Relaxed crystal structures

FeSbO4 (Cmmm), relaxed in r2SCAN+rVV10:
{"group": "Cmmm", "cell": {"a": 6.659, "b": 6.436, "c": 3.083}, "sites": [["Fe", "2a", 0, 0, 0], ["Sb", "2c", 0.5, 0, 0.5], ["O", "4g", 0.3064, 0, 0], ["O", "4j", 0, 0.1961, 0.5]]}

Cs2FeSbSe4 (C2/m), relaxed in r2SCAN+rVV10:
{"group": "C2/m", "cell": {"a": 18.356, "b": 5.747, "c": 11.352, "beta": 90.33}, "sites": [["Cs", "4i", 0.0912, 0, 0.6832], ["Cs", "4i", 0.3014, 0, 0.8939], ["Fe", "4g", 0, 0.2517, 0], ["Sb", "4i", 0.2143, 0, 0.3905], ["Se", "4i", 0.1019, 0, 0.9961], ["Se", "4i", 0.2989, 0, 0.2227], ["Se", "4i", 0.3068, 0, 0.5652], ["Se", "4i", 0.4951, 0, 0.8343]]}

K2FeSbSe4 (C2/m), relaxed in r2SCAN+rVV10:
{"group": "C2/m", "cell": {"a": 17.186, "b": 5.634, "c": 10.713, "beta": 95.23}, "sites": [["K", "4i", 0.0933, 0, 0.697], ["K", "4i", 0.2979, 0, 0.8969], ["Fe", "4g", 0, 0.2522, 0], ["Sb", "4i", 0.2065, 0, 0.3788], ["Se", "4i", 0.1094, 0, 0.9987], ["Se", "4i", 0.3024, 0, 0.2185], ["Se", "4i", 0.3081, 0, 0.5752], ["Se", "4i", 0.4844, 0, 0.8218]]}

Cs2FeSbS4 (C2), relaxed in r2SCAN+rVV10:
{"group": "C2", "cell": {"a": 17.752, "b": 5.583, "c": 10.981, "beta": 91.05}, "sites": [["Cs", "4c", 0.0877, 0.02, 0.6864], ["Cs", "4c", 0.3011, 0.0215, 0.8965], ["Fe", "2a", 0, 0.2734, 0], ["Fe", "2a", 0, 0.7705, 0], ["Sb", "4c", 0.2127, 0.0329, 0.3874], ["S", "4c", 0.0986, 0.0219, 0.999], ["S", "4c", 0.2976, 0.0226, 0.2279], ["S", "4c", 0.3019, 0.09, 0.5624], ["S", "4c", 0.4955, 0.022, 0.8403]]}

PbFeSb2Te5 (P42/m), relaxed in r2SCAN+rVV10:
{"group": "P4_2/m", "cell": {"a": 9.738, "c": 6.238}, "sites": [["Fe", "2e", 0, 0, 0.25], ["Pb", "2d", 0.5, 0, 0], ["Sb", "4j", 0.2918, 0.3956, 0], ["Te", "4j", 0.188, 0.0992, 0], ["Te", "4j", 0.5988, 0.3081, 0], ["Te", "2c", 0, 0.5, 0]]}

CaFeSbI7 (P-1), relaxed in r2SCAN+rVV10:
{"group": "P-1", "cell": {"a": 11.446, "b": 11.595, "c": 6.798, "alpha": 90.09, "beta": 89.83, "gamma": 120.95}, "sites": [["Fe", "1a", 0, 0, 0], ["Fe", "1b", 0, 0, 0.5], ["Sb", "2i", 0.2695, 0.448, 0.9819], ["Ca", "2i", 0.432, 0.1327, 0.0048], ["I", "2i", 0.1642, 0.9512, 0.2545], ["I", "2i", 0.3224, 0.6575, 0.2541], ["I", "2i", 0.4832, 0.3816, 0.2594], ["I", "2i", 0.6254, 0.0977, 0.263], ["I", "2i", 0.7728, 0.8207, 0.2567], ["I", "2i", 0.9119, 0.5297, 0.2542], ["I", "2i", 0.0355, 0.2102, 0.2463]]}

TlFeSbBr6 (P-1), relaxed in r2SCAN+rVV10:
{"group": "P-1", "cell": {"a": 11.247, "b": 9.885, "c": 6.071, "alpha": 92.72, "beta": 91.45, "gamma": 121.43}, "sites": [["Fe", "1a", 0, 0, 0], ["Fe", "1b", 0, 0, 0.5], ["Sb", "2i", 0.3051, 0.5015, 1.017], ["Tl", "2i", 0.7073, 0.1023, 0.244], ["Br", "2i", 0.1592, 0.955, 0.2561], ["Br", "2i", 0.3789, 0.7815, 0.2337], ["Br", "2i", 0.5024, 0.3635, 0.2574], ["Br", "2i", 0.7805, 0.8105, 0.2269], ["Br", "2i", 0.8794, 0.4924, 0.228], ["Br", "2i", 0.0418, 0.2359, 0.2649]]}

CsFeSbBr6 (P-1), relaxed in r2SCAN+rVV10:
{"group": "P-1", "cell": {"a": 11.242, "b": 10.251, "c": 6.253, "alpha": 92.89, "beta": 91.93, "gamma": 121.52}, "sites": [["Fe", "1a", 0, 0, 0], ["Fe", "1b", 0, 0, 0.5], ["Sb", "2i", 0.2938, 0.478, 0.0091], ["Cs", "2i", 0.6914, 0.1121, 0.2558], ["Br", "2i", 0.1599, 0.9596, 0.2567], ["Br", "2i", 0.3614, 0.7436, 0.2344], ["Br", "2i", 0.512, 0.378, 0.252], ["Br", "2i", 0.7836, 0.8189, 0.2255], ["Br", "2i", 0.8946, 0.5201, 0.2254], ["Br", "2i", 0.0464, 0.2276, 0.2663]]}

TlFeSbCl6 (P-1), relaxed in r2SCAN+rVV10:
{"group": "P-1", "cell": {"a": 11.357, "b": 9.257, "c": 5.774, "alpha": 94.01, "beta": 92.75, "gamma": 122.77}, "sites": [["Fe", "1a", 0, 0, 0], ["Fe", "1b", 0, 0, 0.5], ["Sb", "2i", 0.3067, 0.518, 0.0738], ["Tl", "2i", 0.7045, 0.0749, 0.2054], ["Cl", "2i", 0.154, 0.9681, 0.2638], ["Cl", "2i", 0.3739, 0.8025, 0.2842], ["Cl", "2i", 0.5151, 0.3379, 0.1894], ["Cl", "2i", 0.7931, 0.7993, 0.2087], ["Cl", "2i", 0.8662, 0.4814, 0.1731], ["Cl", "2i", 0.0345, 0.236, 0.2731]]}

TlFeSbI6 (P-1), relaxed in r2SCAN+rVV10:
{"group": "P-1", "cell": {"a": 11.814, "b": 10.546, "c": 6.639, "alpha": 89.35, "beta": 92.35, "gamma": 121.43}, "sites": [["Fe", "1a", 0, 0, 0], ["Fe", "1b", 0, 0, 0.5], ["Sb", "2i", 0.3063, 0.4896, -0.0124], ["Tl", "2i", 0.7092, 0.1039, 0.1972], ["I", "2i", 0.1584, 0.9428, 0.2664], ["I", "2i", 0.3828, 0.7594, 0.2214], ["I", "2i", 0.4772, 0.3628, 0.2672], ["I", "2i", 0.777, 0.8147, 0.2401], ["I", "2i", 0.8761, 0.4826, 0.2663], ["I", "2i", 0.0491, 0.2395, 0.2475]]}

CaFeSbBr7 (P-1), relaxed in r2SCAN+rVV10:
{"group": "P-1", "cell": {"a": 10.702, "b": 11.047, "c": 6.27, "alpha": 90.71, "beta": 90.07, "gamma": 121.38}, "sites": [["Fe", "1a", 0, 0, 0], ["Fe", "1b", 0, 0, 0.5], ["Sb", "2i", 0.2663, 0.4518, 0.9828], ["Ca", "2i", 0.4288, 0.1282, 0.0061], ["Br", "2i", 0.1644, 0.9557, 0.2539], ["Br", "2i", 0.3226, 0.661, 0.245], ["Br", "2i", 0.4947, 0.3837, 0.2567], ["Br", "2i", 0.622, 0.0956, 0.2597], ["Br", "2i", 0.7734, 0.8223, 0.2515], ["Br", "2i", 0.9116, 0.5319, 0.2561], ["Br", "2i", 0.0331, 0.2014, 0.2496]]}

PbFeSbBr7 (P-1), relaxed in r2SCAN+rVV10:
{"group": "P-1", "cell": {"a": 10.826, "b": 10.525, "c": 6.472, "alpha": 70.45, "beta": 94.26, "gamma": 114.48}, "sites": [["Fe", "1a", 0, 0, 0], ["Fe", "1b", 0, 0, 0.5], ["Sb", "2i", 0.259, 0.4398, 0.9409], ["Pb", "2i", 0.4354, 0.1713, -0.0465], ["Br", "2i", 0.1852, 0.978, 0.2688], ["Br", "2i", 0.2709, 0.5729, 0.215], ["Br", "2i", 0.5057, 0.3591, 0.2946], ["Br", "2i", 0.5929, 0.0401, 0.2463], ["Br", "2i", 0.8217, 0.8032, 0.3318], ["Br", "2i", 0.8794, 0.4439, 0.3094], ["Br", "2i", -0.015, 0.1963, 0.1545]]}
